Relaxed structures: I41/amd Sn(110) on Fm-3m PaAs(100)

5 cells of Sn(110) on 4 of PaAs(100), with [1-10] along [011]; the film is strained by +2.4% and −1.2% in the plane and −0.1% along its normal. The learned potential PET-MAD placed the film on the substrate, for up to three pairs of terminations. DFT then relaxed up to 6 Å on each side of the interface, with the rest of the substrate held and the rest of the film rigid, and the same atoms of each slab alone.

The interface (As16Pa16Sn30), relaxed in r2SCAN+rVV10:
62
Lattice="-8.1564 0 0 -4.0782 -8.1564 0 0 0 35.84" pbc="T T F"
As -8.152 -4.108 7.035
As -4.073 -4.108 7.035
As -8.152 -0.03 7.035
As -4.073 -0.03 7.035
Pa -10.185 -6.14 7.405
Pa -6.107 -6.14 7.405
Pa -6.107 -2.062 7.405
Pa -2.029 -2.062 7.405
Pa -8.145 -4.079 10.036
Pa -4.067 -4.079 10.036
Pa -8.145 0 10.036
Pa -4.067 0 10.036
As -10.189 -6.116 10.145
As -6.111 -6.116 10.145
As -6.111 -2.038 10.145
As -2.033 -2.038 10.145
As -12.232 -8.155 12.916
As -8.154 -4.076 12.948
As -4.075 -4.079 12.943
Pa -10.192 -6.117 12.991
Pa -6.119 -6.116 12.986
Pa -6.116 -2.038 12.986
Pa -2.038 -2.037 12.992
As -4.076 -0.001 12.972
Pa -8.183 -4.117 15.845
Pa -4.103 -4.039 15.833
Pa -0.027 -0.008 15.777
Pa -8.179 -8.144 15.901
As -10.272 -6.118 15.928
As -6.106 -6.113 15.915
As -6.177 -2.043 15.915
As -2.042 -2.036 15.933
Sn -8.322 -6.411 18.67
Sn -4.304 -1.575 18.702
Sn -8.314 -3.141 18.838
Sn -4.234 -8.035 18.936
Sn -4.328 -4.823 18.875
Sn -2.327 -3.704 20.745
Sn -2.345 -0.495 20.744
Sn -10.402 -6.921 20.756
Sn -6.442 -5.399 20.774
Sn -6.358 -2.078 20.751
Sn -8.422 -7.868 22.915
Sn -4.338 -6.22 22.919
Sn -8.445 -4.541 22.918
Sn -4.334 -2.967 22.924
Sn -8.441 -1.299 22.916
Sn -6.369 -7.078 24.934
Sn -10.447 -5.447 24.934
Sn -6.369 -3.816 24.934
Sn -2.291 -2.184 24.934
Sn -6.369 -0.553 24.934
Sn -4.33 -7.909 27.054
Sn -8.408 -6.277 27.054
Sn -4.33 -4.646 27.054
Sn -8.408 -3.015 27.054
Sn -4.33 -1.383 27.054
Sn -10.448 -7.086 29.05
Sn -6.37 -5.455 29.05
Sn -2.292 -3.823 29.05
Sn -6.37 -2.192 29.05
Sn -2.292 -0.561 29.05

The strained slab of I41/amd Sn(110) alone (Sn30), relaxed in r2SCAN+rVV10:
30
Lattice="-8.1564 0 0 -4.0782 -8.1564 0 0 0 24" pbc="T T F"
Sn -8.371 -6.593 6.875
Sn -4.292 -4.96 6.875
Sn -8.372 -3.327 6.875
Sn -4.295 -1.698 6.877
Sn -0.216 -0.068 6.877
Sn -10.652 -6.713 8.781
Sn -6.575 -5.08 8.78
Sn -2.496 -3.448 8.782
Sn -6.576 -1.818 8.783
Sn -2.497 -0.187 8.783
Sn -8.634 -8.048 11.002
Sn -4.556 -6.417 11.001
Sn -8.634 -4.787 11.001
Sn -4.556 -3.155 11.001
Sn -8.634 -1.524 11.002
Sn -6.8 -6.693 12.988
Sn -2.722 -5.062 12.988
Sn -6.8 -3.431 12.988
Sn -2.722 -1.799 12.988
Sn -6.8 -0.168 12.988
Sn -4.761 -7.524 15.109
Sn -8.839 -5.892 15.109
Sn -4.761 -4.261 15.109
Sn -8.839 -2.63 15.109
Sn -4.761 -0.999 15.109
Sn -10.88 -6.701 17.105
Sn -6.801 -5.07 17.105
Sn -2.723 -3.438 17.105
Sn -6.801 -1.807 17.105
Sn -2.723 -0.176 17.105
